Relaxed surfaces of MoNb5 (C2/m)

Miller indices refer to the conventional cell with roughly a = 9.8 Å, b = 4.6 Å, c = 5.7 Å, beta = 125.3°. A slab's termination, or an adsorbate's site, needn't be the most stable one. Unless it was free, the lattice is the bulk crystal's, which may come from another functional.

A (31-2) slab (5 Mo and 25 Nb atoms), relaxed in r2SCAN+rVV10:
30
Lattice="5.4466 0 0 -1.3436 8.4008 0 0 0 23.9831" pbc="T T F"
Nb 5.202 0.028 7.448
Nb 2.279 1.435 7.5
Nb 4.867 2.857 7.5
Nb 1.87 4.337 7.454
Nb 4.418 5.697 7.463
Mo 1.403 7.062 7.588
Nb 3.825 0.785 9.699
Mo 0.841 2.158 9.683
Nb 3.301 3.554 9.671
Nb 0.37 4.932 9.725
Nb 2.9 6.366 9.718
Nb -0.045 7.788 9.679
Nb 5.239 0.021 12.021
Nb 2.31 1.458 11.992
Nb 4.827 2.894 11.962
Nb 1.916 4.277 11.983
Mo 4.361 5.658 11.992
Nb 1.36 7.039 12
Mo 3.778 0.757 14.301
Nb 0.795 2.13 14.284
Nb 3.321 3.528 14.304
Nb 0.376 4.95 14.265
Nb 2.906 6.384 14.259
Nb -0.025 7.762 14.312
Mo 1.873 4.254 16.396
Nb 5.199 0.058 16.484
Nb 2.34 1.48 16.483
Nb 4.864 2.887 16.535
Nb 4.304 5.619 16.52
Nb 1.406 6.978 16.529

A (310) slab (5 Mo and 25 Nb atoms), relaxed in r2SCAN+rVV10:
30
Lattice="5.5579 0 0 -2.7625 8.0466 0 0 0 24.223" pbc="T T F"
Nb 1.847 2.579 7.525
Nb 4.612 2.605 7.467
Nb 3.657 5.217 7.516
Nb 0.886 5.316 7.473
Nb 2.748 7.958 7.529
Mo -0.005 7.949 7.615
Nb 3.65 1.267 9.746
Nb 0.859 1.232 9.809
Nb -0.028 3.931 9.765
Mo 2.752 3.923 9.772
Nb -0.921 6.625 9.751
Nb 1.863 6.578 9.804
Nb 1.856 2.614 12.074
Nb 4.629 2.55 12.145
Nb 0.873 5.232 12.149
Nb 3.658 5.295 12.078
Nb -0.016 7.946 12.112
Mo 2.763 7.946 12.112
Nb 0.867 1.268 14.419
Nb 1.87 6.614 14.414
Nb 3.651 1.22 14.472
Mo -0.023 3.923 14.451
Nb 2.757 3.914 14.458
Nb -0.921 6.579 14.477
Mo -0.028 7.943 16.608
Nb 1.843 2.53 16.75
Nb 4.631 2.629 16.707
Nb 0.883 5.267 16.698
Nb 2.777 7.935 16.694
Nb 3.676 5.24 16.756

A (001) slab (3 Mo and 15 Nb atoms), relaxed in r2SCAN+rVV10 with the first 6 atoms held:
18
Lattice="4.6312 0 0 -2.3156 4.9114 0 0 0 26.3316" pbc="T T F"
Nb 0 1.563 12.035
Nb 2.316 3.229 11.985
Nb 0 4.809 12.085
Nb 2.316 1.546 14.32
Mo 0 3.126 14.333
Nb 2.316 4.706 14.346
Nb 0 1.58 7.524
Nb 2.316 3.293 7.535
Nb 0 4.903 7.452
Nb 2.316 1.555 9.731
Nb 0 3.283 9.711
Mo 2.316 4.877 9.725
Nb 0 1.484 16.609
Nb 0 4.724 16.641
Nb 2.316 3.086 16.691
Mo 2.316 1.456 18.779
Nb 0 3.028 18.918
Nb 2.316 4.788 18.888

A (010) slab (5 Mo and 25 Nb atoms), relaxed in r2SCAN+rVV10:
30
Lattice="5.5579 0 0 0.0329 8.1215 0 0 0 24.0424" pbc="T T F"
Nb 0.93 2.649 7.429
Nb 4.661 5.472 7.429
Nb 2.779 0 7.477
Nb 3.694 2.767 7.468
Nb 1.897 5.354 7.468
Mo 0 0 7.568
Nb 4.661 1.318 9.708
Nb 1.885 1.4 9.701
Nb 0.016 4.061 9.691
Mo 2.795 4.061 9.692
Nb 3.706 6.721 9.701
Nb 0.929 6.804 9.708
Mo 0 0 12.021
Nb 2.779 0 12.021
Nb 0.915 2.655 12.021
Nb 3.693 2.768 12.021
Nb 1.898 5.354 12.021
Nb 4.676 5.466 12.021
Nb 4.661 1.318 14.334
Nb 1.885 1.4 14.341
Nb 3.706 6.721 14.341
Nb 0.929 6.804 14.334
Nb 0.016 4.061 14.351
Mo 2.795 4.061 14.35
Mo 0 0 16.474
Nb 2.779 0 16.566
Nb 0.93 2.649 16.613
Nb 3.694 2.767 16.574
Nb 1.897 5.354 16.574
Nb 4.661 5.472 16.613

A (31-1) slab (5 Mo and 25 Nb atoms), relaxed in r2SCAN+rVV10 with the first 12 atoms held:
30
Lattice="5.4466 0 0 -0.8836 7.1804 0 0 0 26.8751" pbc="T T F"
Nb 2.447 4.085 11.375
Mo 3.938 6.459 11.421
Nb 0.866 1.652 11.467
Nb 1.49 6.863 12.735
Nb 3.791 2.103 12.779
Nb -0.083 4.483 12.757
Nb 5.299 0.134 14.047
Mo 1.344 2.508 14.094
Nb 2.835 4.881 14.14
Nb 2.77 0.532 15.43
Nb 4.342 2.912 15.408
Nb 0.314 5.332 15.452
Nb 3.048 0.56 7.493
Nb 4.282 2.917 7.551
Nb 0.636 5.257 7.598
Nb 0.46 0.895 8.68
Mo 1.939 3.242 8.816
Nb 3.469 5.645 8.752
Nb 4.935 3.65 10.033
Nb 3.407 1.268 10.081
Nb 0.957 6.086 10.063
Nb 1.828 3.337 16.723
Nb 0.267 0.925 16.842
Mo 3.322 5.713 16.79
Nb 3.216 1.343 18.129
Nb 4.746 3.728 18.12
Nb 0.886 6.101 18.114
Mo 0.794 1.772 19.182
Nb 3.764 6.373 19.214
Nb 2.14 3.946 19.364

A (110) slab (4 Mo and 20 Nb atoms), relaxed in r2SCAN+rVV10 with the first 8 atoms held:
24
Lattice="5.4299 0 0 -2.6022 4.7848 0 0 0 29.5569" pbc="T T F"
Nb 2.374 3.993 12.728
Nb 1.038 1.55 12.781
Nb 3.897 1.951 14.068
Nb -0.042 4.293 14.121
Mo 1.48 2.334 15.436
Nb -2.536 4.727 15.436
Nb 3.002 0.375 16.751
Nb -0.937 2.717 16.804
Nb 1.54 2.544 7.552
Mo 0.035 0.047 7.676
Nb 3.033 0.422 8.743
Nb -1.043 2.853 8.699
Nb 0.479 0.802 10.057
Nb 1.95 3.165 10.101
Mo 3.474 1.196 11.429
Nb -0.541 3.587 11.435
Nb 0.558 0.66 18.125
Nb 1.914 3.088 18.076
Nb 3.491 1.074 19.466
Mo -0.532 3.472 19.457
Nb 1.002 1.524 20.806
Nb 2.48 3.879 20.811
Nb -0.121 4.146 21.908
Nb 3.9 1.755 22.006

A (021) slab (5 Mo and 25 Nb atoms), relaxed in r2SCAN+rVV10 with the first 12 atoms held:
30
Lattice="5.4466 0 0 -2.2272 9.2801 0 0 0 24.114" pbc="T T F"
Nb 4.969 1.838 10.508
Mo 0.625 4.982 10.514
Nb 1.728 8.125 10.52
Nb 2.052 2.832 11.548
Nb 3.073 5.913 11.526
Nb -1.197 9.032 11.571
Mo 3.478 0.683 12.582
Nb -0.866 3.826 12.588
Nb 0.147 6.82 12.576
Nb 0.479 1.615 13.594
Nb 1.655 4.733 13.639
Nb 2.677 7.814 13.616
Nb 4.169 2.112 7.588
Nb -0.315 5.294 7.557
Nb 0.855 8.392 7.593
Nb 1.069 3.191 8.419
Nb 2.115 6.187 8.424
Mo 5.377 0.06 8.494
Nb 2.476 0.955 9.418
Nb 3.642 4.049 9.46
Nb -0.76 7.141 9.46
Mo -1.324 5.644 14.637
Nb 3.008 2.518 14.664
Nb -0.231 8.778 14.66
Nb 0.184 3.47 15.716
Nb 1.245 6.53 15.728
Nb 4.614 0.399 15.766
Mo 1.453 1.341 16.431
Nb 2.798 4.464 16.534
Nb -1.664 7.362 16.501

A (111) slab (10 Mo and 50 Nb atoms), relaxed in r2SCAN+rVV10:
60
Lattice="5.4299 0 0 1.7054 14.3682 0 0 0 28.1774" pbc="T T F"
Mo 0.101 0.02 7.725
Nb 2.248 4.047 8.086
Nb 3.085 11.363 8.056
Nb 3.175 1.108 8.373
Nb 4.091 8.479 8.441
Nb 5.912 12.479 8.723
Nb 5.007 5.192 8.846
Nb 1.524 9.414 9.068
Nb 0.57 2.15 9.173
Nb 2.549 6.296 9.525
Nb 3.317 13.522 9.64
Mo 3.545 3.242 10.108
Mo 4.418 10.451 10.059
Nb 5.48 7.372 10.464
Nb 4.594 0.181 10.616
Nb 1.1 4.344 10.95
Nb 1.953 11.524 10.958
Nb 2.973 8.432 11.332
Nb 2.092 1.249 11.471
Nb 3.966 5.39 11.821
Nb 4.814 12.558 11.888
Nb 5.897 9.533 12.214
Nb 5.011 2.356 12.304
Mo 1.525 6.462 12.728
Mo 2.336 13.648 12.81
Nb 3.423 10.556 13.219
Nb 2.53 3.379 13.264
Nb 4.515 7.528 13.599
Nb 3.608 0.355 13.726
Nb 5.496 4.458 14.089
Nb 6.349 11.642 14.089
Nb 1.954 8.56 14.452
Nb 1.047 1.387 14.578
Nb 3.032 5.537 14.913
Nb 3.844 12.727 14.959
Mo 4.037 2.454 15.449
Mo 4.932 9.636 15.368
Nb 5.981 6.559 15.873
Nb 6.8 13.75 15.963
Nb 2.453 10.725 16.289
Nb 1.596 3.526 16.357
Nb 3.47 7.666 16.707
Nb 2.589 0.483 16.846
Nb 4.462 4.571 17.227
Nb 5.314 11.76 17.219
Nb 6.397 8.734 17.561
Nb 5.512 1.543 17.713
Mo 2.017 5.673 18.069
Mo 2.85 12.833 18.119
Nb 3.951 9.762 18.537
Nb 3.013 2.619 18.652
Nb 4.992 6.765 19.005
Nb 5.743 13.869 19.109
Nb 0.555 3.723 19.331
Nb 1.355 10.804 19.454
Nb 1.471 0.436 19.737
Nb 2.387 7.808 19.804
Nb 3.314 4.869 20.092
Nb 4.182 11.92 20.121
Mo 5.461 8.896 20.452

A (110) slab (4 Mo and 20 Nb atoms), relaxed in r2SCAN+rVV10:
24
Lattice="5.4299 0 0 -2.6022 4.7848 0 0 0 29.5854" pbc="T T F"
Nb 0.442 0.928 7.567
Nb 2.064 3.146 7.599
Nb -0.55 3.563 8.737
Mo 3.489 1.195 8.817
Nb 1.045 1.577 10.11
Nb 2.402 3.991 10.074
Nb 3.927 1.976 11.448
Nb -0.029 4.312 11.472
Mo 1.479 2.328 12.781
Nb -2.538 4.722 12.776
Nb 2.993 0.362 14.096
Nb -0.945 2.708 14.143
Nb 1.93 3.128 15.443
Nb 0.593 0.689 15.489
Nb 3.523 1.114 16.809
Mo -0.494 3.508 16.804
Nb 1.014 1.523 18.114
Nb 2.487 3.86 18.137
Nb 4.013 1.844 19.511
Nb -0.061 4.259 19.476
Nb 1.534 2.273 20.848
Mo -2.505 4.641 20.768
Nb 3.145 0.123 22.018
Nb -1.08 2.69 21.986

A (22-3) slab (16 Mo and 80 Nb atoms), relaxed in r2SCAN+rVV10:
96
Lattice="5.4299 0 0 1.4412 27.0176 0 0 0 26.1798" pbc="T T F"
Mo 6.739 27.008 7.651
Nb 0.835 3.157 7.823
Nb 1.506 16.728 7.886
Nb 1.754 6.1 8.039
Nb 2.379 19.668 8.056
Nb 2.877 9.307 8.299
Nb 3.565 22.82 8.257
Nb 4.419 25.918 8.36
Nb 3.912 1.931 8.494
Nb 3.831 12.297 8.499
Nb 4.546 15.533 8.654
Mo 4.942 5.103 8.876
Mo 5.571 18.642 8.91
Nb 5.808 8.298 9.011
Nb 6.458 21.866 8.996
Nb 1.293 11.384 9.216
Nb 1.871 24.983 9.179
Nb 1.357 1.042 9.522
Nb 2.16 14.575 9.511
Nb 2.387 4.113 9.767
Nb 3.031 17.667 9.812
Nb 3.293 7.222 9.933
Nb 3.941 20.774 9.927
Mo 4.219 10.386 10.205
Mo 4.861 23.923 10.164
Nb 5.107 13.517 10.446
Nb 4.323 0.041 10.504
Nb 5.273 3.142 10.712
Nb 5.944 16.65 10.752
Nb 0.831 6.252 10.972
Nb 1.479 19.799 10.979
Nb 2.446 22.903 11.128
Nb 1.784 9.351 11.164
Nb 2.68 12.49 11.342
Nb 3.345 26.004 11.375
Mo 2.838 2.124 11.701
Mo 3.532 15.633 11.69
Nb 3.761 5.287 11.979
Nb 4.41 18.83 11.987
Nb 4.675 8.375 12.103
Nb 5.326 21.91 12.087
Nb 5.641 11.508 12.347
Nb 6.303 25.017 12.352
Nb 0.399 1.098 12.634
Nb 1.125 14.602 12.621
Nb 1.327 4.206 12.87
Nb 1.968 17.727 12.879
Mo 2.24 7.354 13.092
Mo 2.881 20.892 13.088
Nb 3.154 10.519 13.301
Nb 3.795 24.041 13.31
Nb 3.281 0.131 13.546
Nb 3.997 13.644 13.559
Nb 4.248 3.229 13.827
Nb 4.911 16.738 13.833
Nb 5.226 6.337 14.093
Nb 5.877 19.871 14.077
Nb 0.711 9.416 14.192
Nb 1.361 22.96 14.2
Mo 1.59 12.614 14.49
Mo 2.284 26.122 14.479
Nb 1.777 2.242 14.805
Nb 2.441 15.757 14.838
Nb 3.338 18.895 15.015
Nb 2.676 5.343 15.052
Nb 3.643 8.447 15.201
Nb 4.29 21.994 15.208
Nb 4.608 11.597 15.428
Nb 5.278 25.104 15.468
Nb 4.787 1.188 15.676
Nb 5.445 14.729 15.734
Mo 0.261 4.323 16.015
Mo 6.332 17.86 15.975
Nb 1.828 21.025 16.247
Nb 1.181 7.473 16.253
Nb 2.09 10.58 16.368
Nb 2.734 24.134 16.413
Nb 2.323 0.187 16.657
Nb 2.962 13.671 16.669
Nb 3.251 3.263 17
Nb 3.829 16.862 16.963
Nb 4.094 6.381 17.184
Nb 4.744 19.949 17.169
Mo 4.981 9.605 17.269
Mo 5.609 23.143 17.304
Nb 6.006 12.714 17.526
Nb 1.291 15.949 17.681
Nb 6.639 26.315 17.685
Nb 0.702 2.329 17.82
Nb 1.557 5.427 17.923
Nb 2.244 18.939 17.881
Nb 2.743 8.578 18.124
Nb 3.367 22.146 18.141
Nb 3.615 11.519 18.294
Nb 4.287 25.089 18.357
Mo 3.813 1.239 18.528

A (22-1) slab (10 Mo and 50 Nb atoms), relaxed in r2SCAN+rVV10:
60
Lattice="5.4299 0 0 -1.0289 18.6319 0 0 0 25.1115" pbc="T T F"
Nb 3.179 16.525 7.722
Nb 2.458 4.568 8.025
Nb -0.713 13.996 7.995
Nb 3.952 2.236 8.226
Nb 0.777 11.588 8.214
Mo -1 18.546 8.638
Nb 3.792 6.811 8.742
Mo 2.127 9.244 8.682
Nb 0.557 16.241 8.824
Nb -0.175 4.446 9.109
Nb 2.094 13.854 9.132
Nb 3.635 11.453 9.425
Nb 1.399 2.118 9.491
Nb -0.279 9.039 9.759
Nb 1.985 18.353 9.819
Nb 1.314 6.558 10.002
Nb 3.559 15.955 10.218
Mo 2.86 4.251 10.507
Mo -0.348 13.598 10.509
Nb 1.141 11.259 10.8
Nb 4.351 1.932 10.881
Nb 2.628 8.841 11.087
Nb -0.559 18.19 11.234
Nb 4.223 6.457 11.461
Nb 1.048 15.803 11.596
Nb 0.409 4.059 11.907
Nb 2.615 13.371 11.925
Nb 4.121 10.948 12.202
Nb 1.952 1.641 12.271
Mo 0.204 8.602 12.484
Mo 2.447 17.976 12.628
Nb 1.728 6.306 12.84
Nb 3.96 15.631 12.909
Nb 3.271 3.887 13.205
Nb 0.036 13.208 13.186
Nb 1.603 10.775 13.515
Nb 4.887 1.49 13.65
Nb 3.21 8.388 13.878
Nb 0.023 17.738 14.024
Nb 4.759 6.014 14.231
Nb 1.51 15.32 14.312
Mo 0.82 3.696 14.605
Mo 2.999 12.981 14.603
Nb 4.523 10.624 14.894
Nb 2.366 1.389 15.109
Nb 0.667 8.226 15.292
Nb 2.93 17.54 15.353
Nb 2.281 5.829 15.62
Nb 4.446 15.125 15.686
Nb 3.856 3.501 16.002
Nb 0.558 12.725 15.98
Nb 2.094 10.338 16.287
Nb 5.318 1.135 16.37
Mo 0.524 17.335 16.43
Mo 3.651 8.032 16.473
Nb -0.272 5.711 16.885
Nb 1.875 14.991 16.898
Nb 1.223 3.379 17.087
Nb 3.364 12.583 17.116
Nb -0.528 10.053 17.389

A (31-1) slab (10 Mo and 50 Nb atoms), relaxed in r2SCAN+rVV10:
60
Lattice="8.5076 0 0 2.6649 9.1939 0 0 0 28.2355" pbc="T T F"
Nb 1.896 0.219 7.747
Nb 4.741 0.192 7.673
Mo 7.489 0.213 7.832
Nb 3.771 2.483 8.803
Nb 6.638 2.452 8.764
Nb 0.925 2.581 8.818
Nb 3.69 7.135 8.768
Nb 9.345 7.132 8.817
Nb 6.499 7.173 8.786
Nb 5.719 4.838 10.029
Mo 8.49 4.836 10.119
Nb 2.789 4.852 10.088
Nb 5.621 0.245 10.234
Nb 8.5 0.245 10.164
Mo 2.815 0.254 10.18
Nb 1.885 2.551 11.426
Nb 4.692 2.633 11.439
Nb 7.546 2.59 11.448
Nb 4.619 7.135 11.431
Nb 7.467 7.102 11.425
Nb 10.286 7.175 11.468
Nb 9.441 4.88 12.727
Nb 3.798 0.28 12.785
Mo 6.605 0.293 12.819
Mo 3.739 4.885 12.756
Nb 6.538 4.9 12.797
Nb 0.897 0.299 12.857
Nb 2.795 2.615 14.118
Nb 5.643 2.563 14.084
Nb 2.733 7.17 14.105
Nb 8.381 7.212 14.118
Nb 5.522 7.253 14.131
Nb 8.454 2.666 14.151
Nb 7.559 0.329 15.438
Nb 4.692 4.931 15.378
Mo 7.492 4.936 15.417
Mo 1.851 0.345 15.479
Nb 4.657 0.35 15.508
Nb 1.792 4.95 15.451
Nb 0.897 2.597 16.796
Nb 6.551 2.64 16.787
Nb 3.705 2.679 16.809
Nb 6.476 7.249 16.767
Nb 3.635 7.289 16.805
Nb 9.296 7.322 16.811
Nb 8.477 4.984 18.002
Nb 2.801 0.377 18.148
Mo 5.608 0.393 18.116
Mo 2.775 4.975 18.056
Nb 5.597 4.985 18.072
Nb 8.379 0.391 18.206
Nb 4.665 2.649 19.418
Nb 1.818 2.747 19.433
Nb 7.417 7.291 19.419
Nb 10.263 7.251 19.449
Nb 7.459 2.778 19.472
Nb 4.564 7.288 19.468
Mo 6.608 5.017 20.404
Nb 3.693 5.011 20.488
Nb 9.356 5.038 20.563

A (22-1) slab (5 Mo and 25 Nb atoms), relaxed in r2SCAN+rVV10 with the first 12 atoms held:
30
Lattice="5.4299 0 0 2.2005 9.316 0 0 0 24.7453" pbc="T T F"
Mo 2.828 4.316 10.489
Nb 4.349 1.981 10.83
Nb 2.642 8.877 11.156
Nb 4.242 6.474 11.523
Nb 5.841 4.07 11.889
Nb 1.933 1.65 12.215
Mo 5.655 8.631 12.556
Nb 1.747 6.297 12.896
Nb 3.269 3.876 13.223
Nb 4.869 1.473 13.589
Nb 3.239 8.386 13.955
Nb 4.761 5.966 14.282
Nb 6.38 7.199 7.664
Nb 2.468 4.674 7.96
Nb 3.909 2.267 8.22
Mo 2.191 9.241 8.587
Nb 3.753 6.925 8.762
Nb 5.274 4.554 9.092
Nb 1.371 2.154 9.446
Nb 5.2 9.057 9.757
Nb 6.745 6.639 10.169
Mo 6.247 3.655 14.598
Nb 2.342 1.347 15.052
Nb 6.152 8.204 15.287
Nb 2.248 5.783 15.656
Nb 3.832 3.452 15.997
Nb 5.312 1.071 16.315
Mo 3.745 7.986 16.376
Nb 5.123 5.638 16.895
Nb 1.203 3.283 17.089

A (31-3) slab (12 Mo and 60 Nb atoms), relaxed in r2SCAN+rVV10:
72
Lattice="8.5076 0 0 0.7759 14.2851 0 0 0 25.1401" pbc="T T F"
Nb 4.852 3.963 7.622
Nb 1.964 4.081 7.658
Mo 7.673 3.981 7.755
Nb 8.57 1.641 8.341
Nb 4.574 8.652 8.317
Nb 5.771 1.534 8.359
Nb 2.926 1.557 8.385
Nb 1.895 8.52 8.366
Nb 7.376 8.58 8.42
Nb 5.705 6.136 9.114
Nb 8.606 6.075 9.113
Nb 1.715 13.408 9.105
Nb 4.605 13.372 9.068
Mo 2.9 6.083 9.185
Mo 7.373 13.45 9.227
Nb 8.417 10.806 9.817
Nb 2.766 10.739 9.88
Nb 5.619 10.731 9.87
Nb 1.072 3.556 10.119
Nb 3.892 3.616 10.079
Nb 6.731 3.586 10.119
Nb 3.783 8.146 10.777
Nb 0.913 8.221 10.763
Mo 6.586 8.18 10.786
Mo 1.995 1.033 10.893
Nb 7.681 1.009 10.903
Nb 4.796 1.071 10.951
Nb 0.875 12.729 11.616
Nb 3.686 12.833 11.582
Nb 6.511 12.789 11.652
Nb 1.926 5.617 11.805
Nb 4.789 5.587 11.808
Nb 7.593 5.664 11.77
Nb 7.543 10.238 12.437
Mo 1.845 10.257 12.44
Nb 4.633 10.291 12.479
Nb 3.018 3.034 12.661
Mo 5.806 3.068 12.7
Nb 8.616 3.086 12.704
Nb 2.862 7.737 13.332
Nb 5.725 7.708 13.335
Nb 8.565 7.66 13.37
Nb 1.14 0.535 13.488
Nb 6.776 0.596 13.524
Nb 3.965 0.492 13.558
Nb 2.855 12.254 14.189
Mo 5.655 12.292 14.247
Nb 8.478 12.315 14.237
Mo 1.065 5.144 14.354
Nb 6.738 5.104 14.377
Nb 3.868 5.179 14.363
Nb 0.92 9.739 15.021
Nb 6.579 9.769 15.021
Nb 3.759 9.709 15.061
Nb 7.741 2.519 15.323
Nb 2.031 2.593 15.27
Nb 4.885 2.586 15.26
Mo 1.054 14.16 15.913
Nb 1.946 7.189 16.027
Mo 4.751 7.242 15.955
Nb 7.552 7.25 16.027
Nb 6.712 14.201 16.035
Nb 3.822 14.237 16.072
Nb 0.275 4.745 16.72
Nb 3.077 4.673 16.823
Nb 5.756 4.805 16.774
Nb 7.588 11.684 16.799
Nb 1.88 11.791 16.782
Nb 4.725 11.768 16.755
Mo 8.485 9.344 17.385
Nb 5.686 9.243 17.482
Nb 2.799 9.362 17.518

A (311) slab (6 Mo and 30 Nb atoms), relaxed in r2SCAN+rVV10 with the first 12 atoms held:
36
Lattice="7.2345 0 0 2.3247 8.1838 0 0 0 24.5835" pbc="T T F"
Nb 1.508 1.483 10.921
Mo 2.299 4.172 10.962
Nb 3.091 6.861 11.002
Nb 5.869 0.273 11.791
Nb 7.399 5.717 11.844
Nb 6.605 2.977 11.897
Nb 4.473 4.572 12.686
Mo 5.264 7.261 12.727
Nb 3.73 1.767 12.768
Nb 0.804 0.622 13.61
Nb 1.599 3.362 13.557
Nb 2.335 6.066 13.663
Nb 5.078 3.444 7.622
Nb 4.394 0.669 7.656
Mo 5.875 6.172 7.776
Nb 2.278 2.209 8.283
Nb 3.03 4.907 8.337
Nb 3.817 7.688 8.352
Mo 6.593 1.06 9.222
Nb 7.381 3.749 9.185
Nb 8.15 6.554 9.15
Nb 4.439 2.637 10.125
Nb 5.239 5.373 10.089
Nb 5.98 8.099 10.155
Mo 5.895 2.156 14.445
Nb 7.424 7.649 14.432
Nb 6.662 4.852 14.471
Nb 2.933 1.011 15.435
Nb 3.715 3.726 15.405
Nb 4.548 6.462 15.378
Mo 1.557 5.329 16.135
Nb 0.83 2.594 16.25
Nb 2.387 7.996 16.281
Nb 5.303 1.415 16.883
Nb 6.873 6.745 16.904
Nb 6.001 4.034 16.968

A (221) slab (14 Mo and 70 Nb atoms), relaxed in r2SCAN+rVV10:
84
Lattice="5.4299 0 0 1.9309 22.9316 0 0 0 26.5321" pbc="T T F"
Nb 5.864 20.644 7.649
Nb 3.063 0.943 7.901
Nb 1.381 12.558 7.974
Nb 2.117 3.896 8.119
Nb 5.951 15.462 8.199
Mo 0.83 7.028 8.501
Mo 4.64 18.539 8.461
Nb 3.506 21.522 8.491
Nb 5.389 10.197 8.554
Nb 0.552 1.735 8.714
Nb 4.296 13.216 8.818
Nb 4.99 4.816 9.008
Nb 3.327 16.309 9.074
Nb 3.954 7.921 9.263
Nb 2.122 19.304 9.347
Nb 2.88 10.931 9.624
Nb 6.456 22.336 9.628
Mo 3.474 2.53 9.87
Mo 1.808 14.016 9.978
Nb 2.413 5.633 10.103
Nb 6.151 17.083 10.211
Nb 1.341 8.669 10.419
Nb 4.997 20.126 10.517
Nb 2.039 0.271 10.73
Nb 5.784 11.738 10.76
Nb 1.032 3.372 10.983
Nb 4.778 14.844 11.073
Nb 5.389 6.402 11.314
Nb 3.666 17.863 11.374
Mo 4.342 9.519 11.537
Mo 2.559 20.982 11.616
Nb 4.993 1.14 11.799
Nb 3.305 12.605 11.888
Nb 3.92 4.177 12.092
Nb 2.232 15.658 12.168
Nb 2.903 7.266 12.382
Nb 6.6 18.712 12.471
Nb 1.898 10.347 12.714
Nb 5.563 21.801 12.738
Nb 2.541 1.914 12.976
Nb 6.26 13.364 13.053
Mo 1.464 5.02 13.221
Mo 5.176 16.463 13.311
Nb 5.81 8.12 13.479
Nb 4.099 19.57 13.556
Nb 4.742 11.137 13.818
Nb 3.008 22.615 13.794
Nb 5.47 2.772 14.061
Nb 3.737 14.218 14.15
Nb 4.408 5.826 14.365
Nb 2.72 17.307 14.44
Nb 3.335 8.879 14.644
Nb 7.077 20.344 14.733
Mo 4.081 0.502 14.916
Mo 2.298 11.965 14.996
Nb 2.974 3.621 15.158
Nb 6.681 15.081 15.218
Nb 1.862 6.64 15.459
Nb 5.608 18.112 15.549
Nb 0.856 9.746 15.772
Nb 4.602 21.213 15.802
Nb 1.643 1.358 16.015
Nb 5.299 12.815 16.113
Nb 0.489 4.401 16.321
Nb 4.228 15.851 16.429
Mo 4.833 7.468 16.554
Mo 3.166 18.954 16.663
Nb 3.76 10.553 16.908
Nb 2.115 22.08 16.905
Nb 4.518 2.18 17.185
Nb 2.686 13.563 17.269
Nb 3.314 5.175 17.458
Nb 1.65 16.668 17.525
Nb 2.344 8.268 17.714
Nb 6.088 19.749 17.818
Nb 1.251 11.287 17.978
Mo 5.81 14.456 18.031
Nb 5.065 22.894 18.041
Mo 2 2.945 18.071
Nb 0.69 6.022 18.333
Nb 4.523 17.588 18.414
Nb 5.259 8.925 18.558
Nb 3.577 20.541 18.631
Nb 0.776 0.84 18.883

A (311) slab (12 Mo and 60 Nb atoms), relaxed in r2SCAN+rVV10:
72
Lattice="8.5076 0 0 -3.9536 13.9184 0 0 0 25.454" pbc="T T F"
Nb -2.085 9.899 7.706
Nb 0.751 9.997 7.664
Mo 3.598 9.993 7.82
Nb 0.669 5.414 8.399
Nb -1.162 12.35 8.378
Nb 1.634 12.394 8.428
Nb 3.399 5.467 8.498
Nb 6.415 5.588 8.458
Nb 4.509 12.364 8.459
Nb 6.473 0.868 9.149
Nb 3.572 0.837 9.184
Nb 1.681 7.889 9.221
Nb 4.574 7.941 9.198
Mo 0.745 0.801 9.299
Mo -1.113 7.934 9.284
Nb 4.544 3.368 9.942
Nb 1.71 3.365 9.993
Nb 7.368 3.412 10.005
Nb -0.191 10.38 10.188
Nb 2.652 10.364 10.154
Nb 5.484 10.39 10.231
Nb -0.197 5.899 10.896
Mo 2.604 5.881 10.92
Nb 5.433 5.862 10.906
Nb -2.127 12.875 11.014
Mo 0.686 12.86 11.012
Nb 3.482 12.842 11.066
Nb -0.173 1.382 11.74
Nb 2.642 1.414 11.822
Nb 5.491 1.411 11.755
Nb -2.116 8.36 11.909
Nb 3.548 8.384 11.919
Nb 0.708 8.396 11.959
Nb 3.597 3.865 12.62
Mo 6.398 3.859 12.633
Nb 0.694 3.827 12.683
Nb -1.188 10.853 12.834
Nb 1.715 10.891 12.771
Mo 4.518 10.86 12.821
Nb -1.14 6.335 13.535
Nb 1.7 6.322 13.495
Nb 4.525 6.358 13.545
Nb -0.234 13.305 13.632
Nb -3.082 13.307 13.699
Nb 2.581 13.336 13.714
Nb 4.535 1.844 14.44
Mo 1.723 1.859 14.442
Nb 7.434 1.876 14.388
Mo -0.195 8.837 14.534
Nb 5.483 8.856 14.548
Nb 2.606 8.819 14.558
Nb 5.432 4.328 15.223
Nb 2.6 4.338 15.266
Nb -0.243 4.354 15.3
Nb 3.548 11.306 15.449
Nb -2.135 11.35 15.512
Nb 0.698 11.354 15.461
Mo 5.618 -0.001 16.155
Nb 0.728 6.83 16.233
Mo 3.521 6.785 16.17
Nb 6.342 6.777 16.256
Nb -1.163 13.881 16.27
Nb 4.443 13.851 16.305
Nb 0.775 2.325 17.026
Nb 6.407 2.354 16.995
Nb 4.501 9.131 16.996
Nb -0.991 9.251 16.956
Nb 3.571 2.368 17.076
Nb 1.739 9.304 17.055
Mo -1.189 4.725 17.634
Nb 4.493 4.819 17.748
Nb 1.658 4.722 17.79

A (31-3) slab (6 Mo and 30 Nb atoms), relaxed in r2SCAN+rVV10 with the first 12 atoms held:
36
Lattice="8.1216 0 0 4.0496 7.482 0 0 0 24.2835" pbc="T T F"
Nb 6.731 0.783 10.83
Nb 8.133 3.268 10.853
Nb 9.535 5.752 10.877
Nb 1.318 0.422 11.733
Nb 2.777 2.932 11.694
Mo 4.072 5.418 11.713
Nb 4.083 0.086 12.573
Nb 5.485 2.57 12.597
Nb 6.731 5.083 12.55
Mo 8.144 2.236 13.433
Nb 10.898 7.232 13.414
Nb 9.439 4.722 13.453
Nb 4.163 2.081 7.636
Nb 5.584 4.674 7.613
Nb 6.833 7.172 7.568
Nb 6.759 1.855 8.248
Nb 9.398 6.798 8.261
Mo 8.026 4.337 8.377
Nb 2.63 4.008 9.042
Nb 1.382 1.515 9.095
Nb 4.041 6.481 9.113
Mo 4.081 1.142 10.03
Nb 5.377 3.651 10.024
Nb 6.804 6.163 10.02
Nb 2.705 1.865 14.248
Nb 4.078 4.358 14.245
Nb 5.458 6.832 14.295
Mo 8.16 6.514 15.137
Nb 5.438 1.49 15.207
Nb 6.867 4.015 15.207
Nb 8.207 1.204 15.977
Nb 9.62 3.69 16.033
Nb 10.821 6.184 16.019
Mo 4.037 3.368 16.579
Nb 2.778 0.833 16.654
Nb 5.322 5.794 16.711
